Relaxed crystal structures

AgGaP2Se6 (P-31c), relaxed in HSE06+D3:
{"group": "P-31c", "cell": {"a": 6.299, "c": 12.963}, "sites": [["Ag", "2c", "1/3", "2/3", 0.25], ["Ga", "2a", 0, 0, 0.25], ["P", "4f", "1/3", "2/3", 0.6647], ["Se", "12i", 0.0163, 0.3188, 0.6184]]}

AgGaP2S6 (P-31c), relaxed in HSE06+D3:
{"group": "P-31c", "cell": {"a": 5.988, "c": 12.571}, "sites": [["Ag", "2c", "1/3", "2/3", 0.25], ["Ga", "2a", 0, 0, 0.25], ["P", "4f", "1/3", "2/3", 0.6627], ["S", "12i", 0.0264, 0.3248, 0.6205]]}

LuAgP2S6 (P-31c), relaxed in HSE06+D3:
{"group": "P-31c", "cell": {"a": 6.207, "c": 12.602}, "sites": [["Ag", "2c", "1/3", "2/3", 0.25], ["Lu", "2a", 0, 0, 0.25], ["P", "4f", "1/3", "2/3", 0.6624], ["S", "12i", 0.0294, 0.3485, 0.6164]]}

AgAlP2S6 (P-31c), relaxed in HSE06+D3:
{"group": "P-31c", "cell": {"a": 5.951, "c": 12.787}, "sites": [["Al", "2c", "1/3", "2/3", 0.25], ["Ag", "2a", 0, 0, 0.25], ["P", "4f", "1/3", "2/3", 0.6647], ["S", "12i", -0.0139, 0.3592, 0.6242]]}

YAgP2S6 (P-31c), relaxed in HSE06+D3:
{"group": "P-31c", "cell": {"a": 6.26, "c": 12.627}, "sites": [["Ag", "2c", "1/3", "2/3", 0.25], ["Y", "2a", 0, 0, 0.25], ["P", "4f", "1/3", "2/3", 0.6623], ["S", "12i", 0.0292, 0.3543, 0.616]]}

AgAlP2S6 (Pbca), relaxed in HSE06+D3:
{"group": "Pbca", "cell": {"a": 7.09, "b": 11.449, "c": 21.293}, "sites": [["Ag", "8c", 0.1808, 0.1204, 0.0203], ["Al", "8c", 0.2303, 0.6414, 0.842], ["P", "8c", 0.0423, 0.5928, 0.3416], ["P", "8c", 0.2308, 0.1222, 0.4129], ["S", "8c", 0.0216, 0.2443, 0.6924], ["S", "8c", 0.0429, 0.2282, 0.3683], ["S", "8c", 0.1185, 0.5413, 0.9272], ["S", "8c", 0.1658, 0.681, 0.4936], ["S", "8c", 0.1694, 0.0081, 0.1201], ["S", "8c", 0.1794, 0.4978, 0.2738]]}

AgAlP2S6 (P2/c), relaxed in HSE06+D3:
{"group": "P2/c", "cell": {"a": 6.616, "b": 10.507, "c": 5.852, "beta": 106.45}, "sites": [["Ag", "2e", 0, 0.56, 0.25], ["Al", "2e", 0, 0.9147, 0.25], ["P", "4g", 0.1727, 0.245, 0.3003], ["S", "4g", 0.2323, 0.075, 0.4923], ["S", "4g", 0.2442, 0.2315, 0.9872], ["S", "4g", 0.2907, 0.3955, 0.4882]]}
